Relaxed structures: amorphous SiO2/HfO2 with an oxide layer of 50% Bi and 50% Ce

Each slab has the added oxide between SiO2 below and HfO2 above. Learned potentials melted, quenched and relaxed it. DFT then relaxed only its middle, for up to 12 steps.

A slab (Bi4Ce4Hf24O110Si24), relaxed in r2SCAN:
166
Lattice="10.5 0 0 0 10.5 0 0 0 30" pbc="T T F"
O 3.696 0.195 5.48
O 1.957 2.213 5.518
O 0.95 10.071 5.567
O 6.264 9.827 5.68
Si 2.177 0.62 5.94
O 6.562 4.452 5.948
O 9.173 5.46 5.944
O 7.103 7.134 5.854
O 8.821 9.131 5.863
O 1.336 4.87 6.034
O 0.394 7.495 6.195
Si 5.102 0.3 6.337
O 3.919 3.954 6.293
Si 7.304 8.705 6.308
Si 2.313 3.588 6.384
Si 7.601 5.665 6.391
Si 10.387 9.056 6.351
O 5.554 1.892 6.456
Si 0.138 5.901 6.545
Si 5.445 3.518 6.751
O 2.238 0.575 7.549
O 4.855 10.169 7.821
O 2.057 3.175 7.932
O 6.982 8.707 7.922
O 10.259 9.547 7.894
O 7.612 5.646 8.013
O 0.058 5.784 8.159
O 5.776 3.847 8.34
Si 1.889 1.726 8.616
O 4.657 7.613 8.726
Si 5.565 8.991 8.686
O 0.335 1.472 9.012
Si 6.919 4.729 9.144
Si 10.296 10.442 9.222
O 2.007 7.365 9.306
Si 0.707 6.363 9.513
O 8.726 0.533 9.597
O 7.863 3.348 9.644
O 3.074 1.627 9.683
Si 3.534 7.385 9.889
O 6.006 9.354 10.184
O 1.266 5.066 10.344
Si 8.131 1.883 10.423
O 10.101 7.174 10.39
O 0.522 9.619 10.4
O 6.568 5.493 10.504
O 3.752 5.911 10.508
O 3.847 8.429 11.127
O 6.711 1.487 11.194
Si 3.014 2.024 11.224
Si 2.614 5.077 11.263
Si 10.417 8.45 11.377
O 3.227 3.615 11.503
O 9.182 2.05 11.631
Si 5.422 8.768 11.575
O 1.591 1.63 11.803
O 4.197 1.299 11.986
Si 6.425 5.831 12.11
O 6.112 7.433 12.138
O 9.269 9.135 12.242
Si 5.781 1.059 12.447
O 1.042 7.919 12.44
Bi 0.183 3.047 12.613
O 2.163 5.629 12.705
O 5.645 9.927 12.676
O 5.265 5.027 12.876
O 7.864 5.558 12.851
Si 1.19 6.681 13.513
O 7.789 0.822 13.844
O 5.686 1.972 13.791
Bi 2.385 10.383 13.84
O 0.222 1.444 13.948
O 10.237 6.032 13.886
Hf 9.438 10.287 13.878
Ce 4.115 3.672 14.181
Si 8.737 5.389 14.219
O 2.117 3.489 14.304
O 8.969 3.817 14.645
O 2.055 7.143 14.765
O 0.709 9.611 14.92
O 8.864 8.863 15.16
O 2.929 1.333 15.331
O 3.661 9.445 15.281
Ce 7.456 2.058 15.45
O 7.997 6.111 15.491
O 5.939 3.707 15.565
O 5.633 7.209 15.569
Hf 3.695 7.511 15.847
O 9.338 0.881 16.072
Ce 0.929 2.328 16.11
O 3.888 5.388 16.139
Hf 7.415 8.056 16.24
O 6.819 9.956 16.563
O 1.267 4.36 16.776
Hf 5.983 5.323 16.779
Hf 10.248 9.6 16.784
Hf 3.306 0.17 17.054
O 1.249 0.434 17.168
Bi 9.542 4.921 17.459
O 5.051 0.984 17.592
O 8.902 8.113 17.611
O 3.666 8.52 17.565
O 7.486 4.255 17.706
O 2.822 2.344 17.828
Si 6.422 0.197 17.946
Hf 2.976 4.505 17.867
O 6.506 7.016 17.985
O 9.969 2.88 18.097
O 0.898 8.441 18.054
O 7.467 1.407 18.257
O 4.947 4.616 18.336
O 2.433 6.255 18.802
O 9.658 10.173 19.099
O 6.252 9.673 19.164
O 2.868 10.37 19.2
O 9.989 5.961 19.296
Hf 2.612 8.318 19.295
Bi 6.321 3.053 19.419
Hf 9.755 8.156 19.463
Hf 9.538 1.613 19.598
O 2.347 3.923 19.715
Hf 6.181 7.843 19.75
Hf 2.689 1.771 19.88
O 4.301 7.823 20.424
O 0.781 2.135 20.486
O 4.414 2.38 20.521
O 8.145 2.627 20.538
Ce 1.183 5.383 20.501
O 1.001 7.793 20.537
O 8.019 7.825 20.482
O 2.672 1.126 22.167
O 6.177 1.126 22.167
O 9.675 1.126 22.168
O 2.68 6.377 22.167
O 6.181 6.376 22.164
O 9.677 6.375 22.166
O 2.681 3.654 22.367
O 6.182 3.655 22.364
O 9.68 3.654 22.366
O 2.68 8.905 22.362
O 6.178 8.904 22.359
O 9.68 8.904 22.362
Hf 0.93 7.793 22.649
Hf 4.429 7.792 22.647
Hf 7.929 7.792 22.646
Hf 0.929 2.542 22.653
Hf 4.432 2.544 22.652
Hf 7.93 2.541 22.654
Hf 2.681 5.128 23.754
Hf 6.182 5.131 23.752
Hf 9.68 5.128 23.754
Hf 2.678 10.379 23.752
Hf 6.178 10.376 23.751
Hf 9.678 10.378 23.752
O 0.927 1.173 24.126
O 4.426 1.175 24.124
O 7.928 1.175 24.128
O 0.93 6.423 24.122
O 4.432 6.424 24.121
O 7.929 6.427 24.125
O 0.929 3.982 24.181
O 4.433 3.984 24.178
O 7.93 3.985 24.178
O 0.928 9.233 24.174
O 4.429 9.232 24.175
O 7.927 9.233 24.171

A slab (Bi4Ce4Hf24O110Si24), relaxed in r2SCAN:
166
Lattice="10.5 0 0 0 10.5 0 0 0 30" pbc="T T F"
O 8.274 3.358 5.347
O 6.327 1.685 5.428
O 5.627 4.313 5.662
O 10.084 5.055 5.756
O 4.597 10.316 5.788
O 1.891 0.118 5.887
Si 6.782 3.162 5.919
O 0.167 2.249 6.061
Si 9.652 3.538 6.203
O 1.067 7.062 6.209
O 9.02 7.674 6.228
O 9.786 10.264 6.188
O 7.184 9.766 6.29
Si 5.993 0.391 6.356
O 3.271 8.268 6.428
O 3.303 5.57 6.503
Si 3.222 9.884 6.508
Si 0.534 0.724 6.591
Si 10.114 6.482 6.566
Si 8.67 9.215 6.719
Si 4.653 4.762 6.928
Si 2.508 6.942 6.92
O 6.888 3.154 7.547
O 4.352 3.371 7.764
O 9.363 3.619 7.786
O 5.704 0.952 7.88
O 5.41 5.811 7.894
O 3.261 10.345 8.06
O 0.81 0.624 8.22
O 9.987 6.098 8.158
O 8.748 9.251 8.34
Si 5.638 2.513 8.353
O 2.224 7.022 8.513
Si 9.175 4.836 8.825
O 6.569 7.898 8.838
Si 2.168 0.381 9.11
O 7.698 5.417 9.089
Si 6.348 6.304 9.094
Si 7.816 8.71 9.532
O 5.85 2.662 9.92
Si 2.084 7.85 9.946
O 2.031 9.478 9.96
O 2.388 1.637 10.092
O 9.634 4.177 10.193
O 7.243 9.971 10.341
O 5.627 6.178 10.534
O 8.588 7.67 10.557
O 0.686 7.487 10.667
O 3.248 7.291 10.93
O 1.528 4.046 11.123
Si 2.408 2.677 11.365
Si 5.442 2.414 11.476
Si 10.471 4.312 11.541
Si 4.747 7.176 11.509
Si 9.857 7.324 11.531
O 3.943 3.031 11.616
O 5.336 8.676 11.557
Si 6.332 9.947 11.692
O 5.481 0.815 11.764
O 10.018 5.781 12.11
O 6.316 3.236 12.517
O 10.004 3.216 12.642
O 1.831 2.105 12.75
O 10.399 0.408 12.884
O 4.951 6.421 12.93
O 9.624 8.189 12.884
O 7.345 9.749 12.918
Bi 6.909 5.258 12.985
Si 0.286 1.899 13.272
Si 8.255 8.696 13.757
O 7.373 7.373 14.067
O 4.759 9.325 14.683
Ce 0.582 9.817 14.755
O 2.568 0.262 14.917
O 0.156 1.918 14.889
O 6.32 4.77 14.903
Bi 4.533 3.534 14.977
O 8.909 9.437 15.011
O 5.127 1.42 15.121
Ce 5.279 7.392 15.289
Si 4.092 0.164 15.39
O 3.892 5.733 15.577
Bi 0.016 5.813 15.607
O 1.03 7.927 15.859
O 6.701 8.243 16.749
O 10.086 4.015 16.759
Hf 10.274 1.825 16.883
O 9.264 6.879 16.871
O 0.374 10.368 16.863
O 4.301 10.475 17.025
O 4.324 3.611 17.14
O 1.508 5.681 17.159
Bi 6.373 10.489 17.203
O 3.899 7.678 17.297
Hf 3.556 5.69 17.532
O 8.505 1.733 17.807
Ce 0.907 8.216 18.004
O 1.167 2.447 18.071
Ce 7.963 7.524 18.381
Hf 0.688 4.286 18.499
O 5.24 6.205 18.814
O 9.422 9.092 18.928
O 5.95 1.327 19.124
Hf 4.37 2.859 19.103
O 2.805 4.309 19.057
O 6.039 9.132 19.078
O 2.515 9.361 19.086
O 6.153 3.845 19.243
O 10.194 6.391 19.271
O 2.482 6.804 19.317
Hf 7.754 2.608 19.447
O 9.37 3.845 19.356
Hf 4.183 8.06 19.388
O 3.492 1.514 20.195
O 7.665 6.437 20.329
O 0.515 0.985 20.356
Hf 5.974 5.371 20.634
Hf 2.25 0.079 20.661
O 7.979 1.102 20.703
Hf 9.361 5.305 20.731
Hf 9.579 10.177 20.673
Hf 6.194 10.379 20.691
Hf 2.757 5.433 20.788
O 0.851 4.581 20.968
O 4.298 4.026 21.081
O 4.383 6.703 21.072
O 4.322 9.424 21.088
O 7.708 4.003 21.232
O 0.722 9.08 21.242
O 7.714 9.162 21.212
O 2.514 5.171 22.827
O 6.015 5.175 22.828
O 9.506 5.175 22.829
O 2.513 10.42 22.822
O 6.014 10.423 22.824
O 9.505 10.424 22.823
O 2.517 2.644 23.018
O 6.018 2.647 23.023
O 9.516 2.648 23.021
O 2.516 7.894 23.02
O 6.016 7.896 23.024
O 9.515 7.897 23.021
Hf 0.767 3.76 23.309
Hf 4.267 3.76 23.309
Hf 7.766 3.765 23.312
Hf 0.767 9.008 23.305
Hf 4.268 9.009 23.306
Hf 7.766 9.014 23.309
Hf 2.517 1.172 24.405
Hf 6.017 1.174 24.409
Hf 9.515 1.175 24.407
Hf 2.516 6.423 24.41
Hf 6.017 6.424 24.413
Hf 9.515 6.425 24.412
O 0.768 2.32 24.834
O 4.266 2.319 24.835
O 7.767 2.321 24.835
O 0.765 5.129 24.78
O 4.266 5.129 24.782
O 7.764 5.131 24.791
O 0.767 7.571 24.835
O 4.266 7.571 24.837
O 7.768 7.573 24.838
O 0.764 10.379 24.775
O 4.266 10.378 24.777
O 7.764 10.38 24.785

A slab (Bi4Ce4Hf24O110Si24), relaxed in r2SCAN:
166
Lattice="10.5 0 0 0 10.5 0 0 0 30" pbc="T T F"
O 10.432 10.447 5.218
O 2.629 0.649 5.319
O 0.204 5.222 5.316
O 7.85 9.579 5.342
O 2.8 4.302 5.436
O 0.784 2.546 5.497
O 5.471 4.987 5.548
O 8.093 5.905 5.507
O 6.049 7.687 5.701
O 9.876 7.841 5.67
O 5.212 10.276 5.715
Si 1.084 0.961 5.8
Si 1.238 4.073 5.897
Si 9.383 9.387 5.911
O 4.524 2.376 6.032
Si 6.55 6.152 6.014
Si 9.622 6.257 6.017
Si 4.257 4.004 6.131
Si 6.425 9.243 6.099
Si 4.026 0.804 6.188
O 1.032 0.646 7.388
O 1.184 4.244 7.509
O 9.28 9.691 7.517
O 6.723 6.075 7.609
O 9.85 6.064 7.636
O 3.598 0.367 7.721
O 4.113 4.438 7.689
O 6.734 9.429 7.701
Si 2.177 0.593 8.51
Si 0.467 5.274 8.529
Si 8.024 10.09 8.465
O 7.815 1.216 8.555
O 5.628 2.714 8.835
O 1.509 6.514 8.887
Si 4.628 3.954 9.126
O 1.987 9.46 9.086
Si 6.345 6.378 9.166
Si 7.044 2.31 9.516
O 1.923 1.684 9.602
O 7.93 3.679 9.731
O 5.511 7.676 9.675
Si 1.719 7.957 9.716
O 5.478 5.148 9.774
O 10.188 4.765 9.864
O 7.821 6.337 9.853
O 8.449 9.496 9.9
O 3.461 3.53 10.109
Bi 10.32 1.863 10.374
Si 8.611 5.031 10.384
O 0.265 8.085 10.462
O 3.002 7.533 10.65
O 6.987 1.612 10.977
Si 9.671 9.175 10.969
Si 4.566 7.788 11.051
Si 2.839 2.67 11.345
O 10.432 0.051 11.358
O 3.308 1.14 11.646
O 1.219 2.892 11.627
O 4.565 9.327 11.586
O 8.751 5.376 11.959
O 9.129 2.658 12.142
O 5.264 6.844 12.187
O 8.962 8.61 12.299
Si 7.544 2.321 12.367
Si 3.895 10.437 12.543
O 3.415 3.564 12.601
O 6.641 3.616 12.601
Ce 0.054 4.419 12.999
Ce 7.495 7.23 13.259
O 5.059 0.574 13.44
O 1.221 6.118 13.502
O 7.531 1.264 13.597
Ce 5.074 4.685 13.621
O 2.787 9.914 13.612
O 7.005 9.313 14.174
Si 6.384 0.312 14.295
O 6.664 5.926 14.507
Bi 9.306 9.724 14.511
O 0.55 3.505 14.654
Bi 2.643 2.674 14.772
Si 2.125 6.241 14.84
O 3.04 7.602 14.82
O 9.141 7.568 14.834
O 4.973 3.055 14.984
O 3.129 4.963 14.96
Si 2.523 9.152 15.052
O 0.894 9.078 15.242
O 6.188 0.702 15.818
O 1.208 6.31 16.189
O 3.098 9.853 16.365
Hf 10.403 7.823 16.638
O 3.132 2.574 16.738
O 9.021 9.427 16.684
Hf 5.274 2.146 16.84
O 6.576 3.47 17.512
Bi 7.589 5.987 17.806
O 9.41 7.139 18.223
O 3.873 7.901 18.226
O 1.214 8.264 18.158
O 6.771 8.188 18.346
O 1.532 0.906 18.425
O 6.664 0.948 18.364
O 4.157 1.116 18.358
O 9.219 1.07 18.377
O 4.013 4.288 18.39
Ce 2.69 6.077 18.375
O 8.934 4.436 18.521
Hf 2.823 9.747 18.471
Hf 7.976 9.85 18.462
O 1.334 4.273 18.562
Hf 8.019 2.639 18.812
Hf 2.672 2.654 18.787
O 6.634 5.874 19.672
Hf 5.311 7.886 19.742
Hf 0.143 0.867 19.896
O 9.435 9.528 19.856
Hf 5.4 0.984 20.049
Hf 10.384 4.486 20.045
Hf 0.011 7.797 19.983
O 4.291 9.689 19.966
Hf 5.205 4.381 20.055
O 4.158 6.2 20.106
O 6.611 2.789 20.217
O 1.456 6.275 20.227
O 9.469 2.648 20.309
O 1.538 9.619 20.33
O 1.458 2.503 20.44
O 4.06 2.632 20.395
O 6.852 9.907 20.384
O 9.429 6.203 20.68
O 5.753 7.855 21.812
O 0.401 0.754 22.042
O 0.559 4.429 22.035
O 5.675 4.716 22
O 0.478 7.937 22.07
O 2.983 7.943 22.095
O 3 0.825 22.24
O 5.795 0.977 22.152
O 3.06 4.481 22.154
Hf 2.16 2.689 22.382
O 8.255 4.182 22.444
Hf 1.953 6.143 22.401
Hf 6.987 9.638 22.388
Hf 1.871 9.639 22.465
Hf 7.196 6.008 22.571
O 8.231 8.034 22.615
O 8.306 0.549 23.04
Hf 7.107 2.487 23.53
Hf 4.47 7.916 23.509
Hf 9.834 4.367 23.628
Hf 4.589 4.617 23.663
Hf 9.892 7.709 23.666
Hf 4.522 0.73 23.762
Hf 10.067 1.03 23.761
O 3.746 2.694 23.832
O 0.83 2.693 23.908
O 5.818 6.446 23.945
O 0.64 6.119 23.97
O 3.326 6.234 23.999
O 5.765 9.453 23.958
O 8.7 6.059 24.089
O 0.238 9.604 24.114
O 3.215 9.576 24.071
O 6.278 3.972 24.45
O 8.917 2.639 24.47
O 6.048 1.42 24.77

A slab (Bi4Ce4Hf24O110Si24), relaxed in r2SCAN:
166
Lattice="10.5 0 0 0 10.5 0 0 0 30" pbc="T T F"
O 8.019 7.15 5.384
O 6.321 9.27 5.489
O 5.318 6.712 5.636
O 8.17 0.663 5.839
O 4.869 4.063 5.777
O 5.598 1.404 6.011
O 0.346 6.641 6.031
Si 6.573 7.713 5.962
O 3.066 2.214 6.189
Si 6.651 0.181 6.276
O 2.818 5.676 6.282
O 0.367 1.914 6.427
Si 4.449 5.534 6.377
Si 9.285 6.987 6.423
Si 4.62 2.615 6.509
O 8.524 3.012 6.608
Si 9.27 1.555 6.704
O 1.88 10.378 6.754
Si 1.857 1.486 6.986
Si 1.638 6.504 7.033
O 9.398 8.479 7.075
O 8.886 5.684 7.305
O 2.342 7.92 7.353
O 6.735 7.722 7.582
Si 8.494 4.187 7.721
O 6.513 10.289 7.874
O 9.37 0.597 8.028
O 4.791 5.529 7.972
Si 1.972 9.331 7.988
O 4.869 2.918 8.111
Si 9.541 9.507 8.331
O 7.057 4.287 8.421
O 1.124 5.967 8.499
O 2.27 1.735 8.574
O 9.59 3.572 8.749
Si 6.81 8.898 8.692
Si 5.484 4.293 8.766
O 0.569 9.319 8.824
O 3.149 9.835 8.98
O 8.323 9.028 9.327
Si 0.179 4.93 9.449
Si 2.64 0.715 9.795
O 5.766 8.371 9.822
O 9.546 5.775 10.174
O 5.467 4.4 10.365
O 1.453 4.693 10.503
O 1.307 0.612 10.714
O 3.916 1.137 10.709
O 3.525 6.788 10.69
Si 4.788 7.806 11.079
O 9.052 0.614 11.222
O 7.342 2.619 11.206
Bi 8.092 6.866 11.207
Si 2.339 5.821 11.359
Si 6.396 3.862 11.599
Si 0.092 0.224 11.734
O 6.311 0.269 11.652
O 4.147 9.192 11.661
Si 4.677 0.209 11.814
Si 7.672 1.175 11.88
O 0.078 9.109 11.871
O 1.276 6.796 12.069
O 5.8 7.171 12.146
O 7.32 5.043 12.251
O 3.102 4.917 12.47
O 5.299 3.359 12.674
Si 0.268 7.808 12.838
O 9.26 7.141 12.953
O 0.334 0.986 13.115
O 4.247 0.677 13.3
Si 4.093 4.137 13.429
O 7.87 1.278 13.502
O 3.301 3.02 14.308
Bi 6.792 6.051 14.311
O 0.892 8.183 14.265
O 4.838 5.138 14.494
Si 3.68 1.446 14.627
Ce 10.016 1.757 14.937
O 0.544 3.589 14.991
O 7.654 4.301 14.986
Bi 6.74 0.456 15.159
O 2.421 0.693 15.282
O 5.022 1.589 15.552
Bi 1.446 9.322 15.929
O 10.201 10.356 15.891
O 7.841 1.735 16.225
Ce 4.685 4.34 16.801
Ce 1.211 4.184 16.889
O 6.435 5.848 16.943
Ce 8.157 4.01 16.996
O 2.974 5.719 17.049
O 10.098 2.561 17.138
O 9.948 5.513 17.177
O 3.197 2.84 17.386
O 5.98 3.079 17.964
O 1.314 0.149 18.673
O 1.229 7.816 18.655
O 8.266 7.794 18.722
O 4.725 7.909 18.686
O 8.245 0.171 18.832
O 4.791 0.444 18.799
Hf 2.925 1.457 18.941
O 8.316 2.665 18.939
O 8.138 5.283 18.945
O 4.739 5.358 18.913
O 1.237 2.654 18.968
O 1.293 5.311 18.985
Hf 9.988 6.616 19.029
Hf 3 6.678 19.031
Hf 6.488 6.715 18.983
Hf 6.628 1.45 19.121
Hf 10.023 1.521 19.087
O 3.264 2.916 20.334
Hf 1.253 9.299 20.264
Hf 8.273 9.26 20.294
Hf 4.74 9.364 20.263
Hf 1.322 4.008 20.465
Hf 8.274 4.028 20.484
Hf 4.849 4.147 20.489
O 2.999 8.21 20.483
O 6.479 8.228 20.456
O 10.024 8.179 20.497
O 6.44 2.886 20.601
O 2.982 0.236 20.737
O 10.069 0.214 20.742
O 10.025 2.915 20.669
O 6.502 0.221 20.798
O 3.037 5.474 20.835
O 6.499 5.517 20.828
O 9.986 5.46 20.789
O 1.265 4.347 22.487
O 4.761 4.348 22.489
O 8.27 4.351 22.489
O 1.261 9.598 22.482
O 4.771 9.599 22.483
O 8.265 9.601 22.482
O 1.269 1.626 22.67
O 4.764 1.627 22.675
O 8.266 1.626 22.675
O 1.266 6.872 22.68
O 4.766 6.875 22.677
O 8.264 6.875 22.678
Hf 3.015 0.509 22.961
Hf 6.515 0.509 22.963
Hf 10.017 0.507 22.962
Hf 3.015 5.756 22.972
Hf 6.514 5.759 22.969
Hf 10.015 5.756 22.972
Hf 1.268 3.091 24.068
Hf 4.764 3.092 24.07
Hf 8.268 3.092 24.068
Hf 1.265 8.342 24.066
Hf 4.766 8.343 24.066
Hf 8.265 8.346 24.067
O 3.011 4.382 24.446
O 6.516 4.385 24.44
O 10.02 4.385 24.446
O 3.013 9.633 24.429
O 6.517 9.638 24.438
O 10.014 9.636 24.437
O 3.015 1.939 24.495
O 6.515 1.945 24.491
O 10.019 1.942 24.488
O 3.018 7.192 24.498
O 6.514 7.196 24.495
O 10.014 7.195 24.495

A slab (Bi4Ce4Hf24O110Si24), relaxed in r2SCAN:
166
Lattice="10.5 0 0 0 10.5 0 0 0 30" pbc="T T F"
O 5.676 0.878 5.369
O 5.989 3.707 5.501
O 4.788 8.552 5.584
O 7.83 5.786 5.776
O 5.156 6.067 6.131
O -0.001 6.681 6.223
Si 5.198 10.013 6.188
Si 5.959 2.256 6.251
Si 6.423 5.077 6.277
O 2.629 6.923 6.263
Si 4.192 7.309 6.491
O 2.158 2.069 6.645
O 1.403 4.589 6.64
Si 8.938 6.659 6.631
O 8.448 8.192 6.624
O 8.978 0.225 6.859
O 7.445 2.252 6.874
O 3.774 10.405 6.857
Si 1.363 6.176 6.963
O 10.113 2.678 7.167
O 6.44 9.789 7.209
Si 1.163 3.161 7.327
Si 3.377 1.341 7.441
O 4.737 2.256 7.351
Si 8.029 9.513 7.417
Si 8.837 1.728 7.471
O 6.666 4.734 7.871
O 8.926 6.031 8.142
O 4.245 7.67 8.088
O 1.363 6.406 8.591
O 6.693 7.176 8.712
Si 7.486 5.762 8.825
O 2.813 1.052 8.938
O 1.645 3.34 8.882
O 8.263 9.516 9.027
O 8.643 1.626 9.079
Si 5.213 7.354 9.329
Si 1.418 4.917 9.591
Si 8.287 0.341 9.982
O 4.927 6.043 10.232
O 7.657 5.357 10.324
O 4.96 8.607 10.316
O 10.495 4.826 10.426
Si 3.069 1.04 10.545
O 6.776 0.526 10.553
O 2.534 4.965 10.713
O 4.417 1.975 10.824
O 9.438 0.357 11.12
O 1.548 1.262 11.131
O 6.905 3.01 11.179
Si 5.958 1.696 11.318
O 2.562 7.785 11.512
O 3.468 10.252 11.463
Si 7.319 4.508 11.603
Si 3.974 8.741 11.591
Si 0.345 0.484 11.912
Si 10.294 5.082 12.016
Bi 3.963 5.726 12.037
O 0.218 6.653 12.285
O 0.635 9.409 12.282
O 8.728 4.687 12.446
Si 1.251 7.911 12.537
O 6.19 4.994 12.644
O 5.937 1.289 12.879
O 4.657 8.087 12.883
O 0.595 4.033 12.965
O 0.107 1.369 13.271
O 7.766 9.943 13.737
Si 0.333 2.817 14.036
Si 6.678 0.555 14.108
O 1.737 7.883 14.061
Ce 7.003 4.17 14.685
O 1.732 2.755 14.909
Bi 9.443 9.382 14.932
O 7.322 1.744 15.031
O 9.537 3.121 14.974
O 5.239 3.361 15.079
O 5.508 10.432 15.061
O 2.584 5.287 15.218
Bi 5.364 8.242 15.29
O 6.9 6.137 15.456
O 9.831 6.907 15.531
Si 2.192 3.908 15.979
Bi 1.664 7.023 15.98
O 9.915 0.487 16.186
O 3.48 8.274 16.325
O 8.024 8.824 16.524
Ce 5.167 1.755 16.616
Hf 8.761 1.993 16.596
O 7.449 3.782 16.945
O 0.854 4.133 16.91
Ce 8.417 6.632 16.892
O 3.423 3.531 17.008
O 3.785 0.43 17.054
O 7.201 0.949 17.512
O 5.702 8.424 17.512
Hf 3.78 9.228 18.165
Hf 7.25 9.568 18.363
O 9.18 2.615 18.538
O 9.706 7.703 18.503
O 2.026 8.101 18.605
O 2.318 5.544 18.741
O 8.963 5.278 18.82
O 5.765 5.425 18.752
O 2.016 0.044 18.863
Hf 3.942 4.322 18.861
O 9.185 10.329 18.915
O 5.402 2.806 18.962
Ce 0.526 4.046 19.019
Hf 7.335 3.991 19.02
O 5.452 10.311 19.043
Hf 0.416 9.265 19.202
O 2.658 3.012 19.599
O 7.371 7.864 19.78
O 4.111 7.915 19.997
Hf 9.116 1.356 20.284
Hf 5.742 6.741 20.317
Hf 9.2 6.744 20.277
Hf 2.279 6.874 20.257
Hf 2.075 1.306 20.388
Hf 5.759 1.271 20.358
O 0.318 2.516 20.512
O 7.461 2.615 20.461
O 0.407 5.46 20.736
O 0.458 7.942 20.698
O 0.363 0.08 20.847
O 7.4 0.12 20.788
O 3.975 5.403 20.761
O 7.415 5.432 20.812
O 3.903 0.566 20.892
O 2.165 1.356 22.461
O 5.664 1.36 22.462
O 9.157 1.361 22.462
O 2.166 6.606 22.46
O 5.663 6.609 22.46
O 9.157 6.61 22.461
O 2.169 4.08 22.652
O 5.67 4.083 22.658
O 9.169 4.085 22.658
O 2.17 9.331 22.653
O 5.67 9.334 22.658
O 9.168 9.335 22.658
Hf 0.419 5.197 22.944
Hf 3.919 5.198 22.945
Hf 7.418 5.2 22.947
Hf 0.42 10.447 22.945
Hf 3.92 10.447 22.946
Hf 7.418 10.45 22.949
Hf 2.169 2.611 24.044
Hf 5.669 2.612 24.047
Hf 9.168 2.614 24.047
Hf 2.17 7.86 24.043
Hf 5.67 7.861 24.046
Hf 9.168 7.863 24.046
O 0.416 1.318 24.414
O 3.92 1.318 24.417
O 7.414 1.321 24.422
O 0.416 6.568 24.413
O 3.919 6.567 24.416
O 7.414 6.57 24.419
O 0.422 3.759 24.471
O 3.917 3.759 24.472
O 7.42 3.763 24.473
O 0.422 9.008 24.47
O 3.919 9.009 24.472
O 7.42 9.012 24.474
